Relaxed crystal structures

Fe2PdS6 (P21/c), relaxed in r2SCAN+rVV10:
{"group": "P2_1/c", "cell": {"a": 8.647, "b": 5.53, "c": 5.596, "beta": 104.39}, "sites": [["Pd", "2a", 0, 0, 0], ["Fe", "4e", 0.3375, -0.0048, 0.6182], ["S", "4e", 0.0834, 0.4008, 0.9358], ["S", "4e", 0.2815, 0.6209, 0.4736], ["S", "4e", 0.4049, 0.3805, 0.769]]}

Fe5S12 (C2/m), relaxed in r2SCAN+rVV10:
{"group": "C2/m", "cell": {"a": 32.236, "b": 3.37, "c": 4.43, "beta": 93.65}, "sites": [["Fe", "2a", 0, 0, 0], ["Fe", "4i", 0.5835, 0, 0.5392], ["Fe", "4i", 0.1684, 0, 0.0853], ["S", "4i", 0.5205, 0, 0.3084], ["S", "4i", 0.0633, 0, 0.8278], ["S", "4i", 0.1042, 0, 0.248], ["S", "4i", 0.6475, 0, 0.7639], ["S", "4i", 0.6871, 0, 0.3955], ["S", "4i", 0.2296, 0, 0.8984]]}

Fe5S12 (P-1), no spin, relaxed in r2SCAN+rVV10:
{"group": "P-1", "cell": {"a": 16.188, "b": 3.388, "c": 4.421, "alpha": 89.83, "beta": 93.36, "gamma": 85.71}, "sites": [["Fe", "1a", 0, 0, 0], ["Fe", "2i", 0.1667, 0.4404, 0.536], ["Fe", "2i", 0.3358, 0.8789, 0.0789], ["S", "2i", 0.0408, 0.485, 0.3073], ["S", "2i", 0.1263, 0.9544, 0.8253], ["S", "2i", 0.2078, 0.9257, 0.2447], ["S", "2i", 0.2945, 0.3955, 0.759], ["S", "2i", 0.3736, 0.3613, 0.3879], ["S", "2i", 0.4597, 0.8281, 0.8925]]}

CuFe2S6 (P21/c), relaxed in r2SCAN+rVV10:
{"group": "P2_1/c", "cell": {"a": 8.558, "b": 5.485, "c": 5.557, "beta": 104.39}, "sites": [["Cu", "2a", 0, 0, 0], ["Fe", "4e", 0.3365, -0.0032, 0.6184], ["S", "4e", 0.0801, 0.3974, 0.9315], ["S", "4e", 0.2762, 0.6198, 0.4739], ["S", "4e", 0.4041, 0.3809, 0.7681]]}

CuFe2S6 (Pmn21), relaxed in r2SCAN+rVV10:
{"group": "Pmn2_1", "cell": {"a": 3.409, "b": 16.788, "c": 4.486}, "sites": [["Cu", "2a", 0, 0.0932, 0], ["Fe", "2a", 0, 0.7404, -0.0097], ["Fe", "2a", 0, 0.4201, -0.0013], ["S", "2a", 0, 0.9487, 0.8203], ["S", "2a", 0, 0.8683, 0.1635], ["S", "2a", 0, 0.2244, 0.1961], ["S", "2a", 0, 0.2975, 0.7983], ["S", "2a", 0, 0.6187, 0.7983], ["S", "2a", 0, 0.541, 0.2011]]}

CuFe2S6 (P21212), relaxed in r2SCAN+rVV10:
{"group": "P2_12_12", "cell": {"a": 4.502, "b": 5.437, "c": 10.536}, "sites": [["Cu", "2a", 0, 0, 0.0921], ["Fe", "2a", 0, 0, 0.7369], ["Fe", "2a", 0, 0, 0.4208], ["S", "4c", 0.1924, 0.3951, 0.1004], ["S", "4c", 0.1861, 0.3788, 0.7335], ["S", "4c", 0.198, 0.3785, 0.4206]]}

CuFe2S6 (P21/c), relaxed in r2SCAN+rVV10:
{"group": "P2_1/c", "cell": {"a": 8.944, "b": 4.504, "c": 6.425, "beta": 95.3}, "sites": [["Cu", "2a", 0, 0, 0], ["Fe", "4e", 0.3411, 0.0014, 0.3415], ["S", "4e", 0.1459, 0.1982, 0.7582], ["S", "4e", 0.2205, 0.8183, 0.6045], ["S", "4e", 0.4612, 0.1976, 0.0818]]}
